Relaxed surfaces of N4Hf8C7Ta4 (P3m1)

Miller indices refer to the conventional cell with roughly a = 6.4 Å, c = 7.8 Å. A slab's termination, or an adsorbate's site, needn't be the most stable one. Unless it was free, the lattice is the bulk crystal's, which may come from another functional.

A (01-11) slab (21 C, 24 Hf, 12 N and 12 Ta atoms), relaxed in r2SCAN with the first 23 atoms held:
69
Lattice="6.4082 0 0 -3.2041 9.6189 0 0 0 26.3997" pbc="T T F"
N 3.204 3.237 12.036
Hf 1.619 4.828 12.033
Hf 4.789 4.828 12.033
C 3.204 6.423 12.04
Hf 1.602 1.562 12.087
Hf 4.806 1.562 12.087
N 0 3.193 12.063
Ta -1.657 8.059 12.066
Ta 1.657 8.059 12.066
C 0 9.584 12.071
C 3.204 9.574 12.089
C 1.594 1.574 14.349
C 4.814 1.574 14.349
N 1.605 4.797 14.333
N 4.803 4.797 14.333
Hf 0 6.446 14.323
Hf 3.204 6.465 14.286
C -1.595 8.031 14.317
C 1.595 8.031 14.317
Ta 0 9.59 14.343
Ta 3.204 9.605 14.254
Hf 0 3.144 14.367
Hf 3.204 3.163 14.354
C 0 3.237 7.412
C 3.204 6.304 7.423
N 0 0.04 7.525
N 3.204 0.052 7.476
C 0 6.364 7.547
Hf 1.546 1.574 7.617
Hf 4.862 1.574 7.617
Hf -1.609 7.984 7.614
Hf 1.609 7.984 7.614
Ta -1.527 4.881 7.681
Ta 1.527 4.881 7.681
N 1.599 1.586 9.753
N 4.81 1.586 9.753
Hf 0 3.265 9.8
Hf 3.204 3.261 9.797
C -1.605 4.845 9.779
C 1.605 4.845 9.779
Ta 0 6.404 9.784
C -1.597 7.989 9.786
C 1.597 7.989 9.786
Hf 3.204 9.572 9.842
Ta 3.204 6.408 9.851
Hf 0 9.54 9.852
C 3.204 0.009 16.582
Ta 1.637 1.621 16.568
Ta 4.771 1.621 16.568
C 0 3.172 16.601
C 3.204 3.152 16.609
Hf 1.602 4.758 16.576
Hf 4.806 4.758 16.576
N 0 6.428 16.61
N 3.204 6.38 16.629
Hf -1.599 8.051 16.564
Hf 1.599 8.051 16.564
Ta 0 3.139 18.697
Ta 3.204 3.179 18.713
Hf 0 0.017 18.77
Hf 3.204 0.036 18.777
Hf 0 6.362 18.785
Hf 3.204 6.38 18.785
C 1.598 1.63 18.929
C 4.81 1.63 18.929
C 1.606 4.77 18.905
C 4.802 4.77 18.905
N -1.6 7.98 18.892
N 1.6 7.98 18.892

A (01-11) slab (21 C, 24 Hf, 12 N and 12 Ta atoms), relaxed in r2SCAN with the first 23 atoms held:
69
Lattice="6.4082 0 0 -3.2041 9.6189 0 0 0 26.4335" pbc="T T F"
Ta 3.204 9.605 12.033
C 1.594 1.574 12.127
C 4.814 1.574 12.127
Hf 0 3.144 12.145
Hf 3.204 3.163 12.132
N 1.605 4.797 12.112
N 4.803 4.797 12.112
Hf 0 6.446 12.102
Hf 3.204 6.465 12.064
C -1.595 8.031 12.095
C 1.595 8.031 12.095
Ta 0 9.59 12.122
N 0 6.439 14.347
Hf -1.585 8.03 14.344
Hf 1.585 8.03 14.344
C 3.204 0.006 14.351
Ta 1.657 1.642 14.377
Ta 4.751 1.642 14.377
C 0 3.167 14.382
C 3.204 3.157 14.401
Hf 1.602 4.764 14.398
Hf 4.806 4.764 14.398
N 3.204 6.395 14.374
C -1.598 4.848 7.521
C 1.598 4.848 7.521
C -1.604 7.981 7.522
C 1.604 7.981 7.522
N 1.598 1.624 7.576
N 4.81 1.624 7.576
Hf 3.204 3.276 7.64
Hf 3.204 9.575 7.649
Hf 0 3.279 7.651
Hf 0 9.547 7.654
Ta 0 6.42 7.815
Ta 3.204 6.437 7.751
N 0 3.184 9.806
N 3.204 3.214 9.796
C 3.204 6.433 9.845
C 0 9.595 9.835
Hf 1.609 1.555 9.874
Hf 4.799 1.555 9.874
Hf -1.606 4.847 9.856
Hf 1.606 4.847 9.856
Ta -1.631 8.046 9.865
Ta 1.631 8.046 9.865
C 3.204 9.575 9.852
Hf 0 0.037 16.605
Hf 3.204 0.057 16.586
Ta 0 3.169 16.597
Ta 3.204 3.172 16.564
Hf 0 6.371 16.606
Hf 3.204 6.356 16.623
C 1.599 1.612 16.65
C 4.809 1.612 16.65
C 1.6 4.783 16.668
C 4.808 4.783 16.668
N -1.597 8.003 16.688
N 1.597 8.003 16.688
N 0 0.032 18.849
Hf 1.552 1.583 18.818
Hf 4.856 1.583 18.818
Ta -1.521 4.858 18.753
Ta 1.521 4.858 18.753
Hf -1.603 7.961 18.815
Hf 1.603 7.961 18.815
C 0 6.352 18.936
N 3.204 0.028 18.962
C 0 3.22 19.006
C 3.204 6.312 18.991
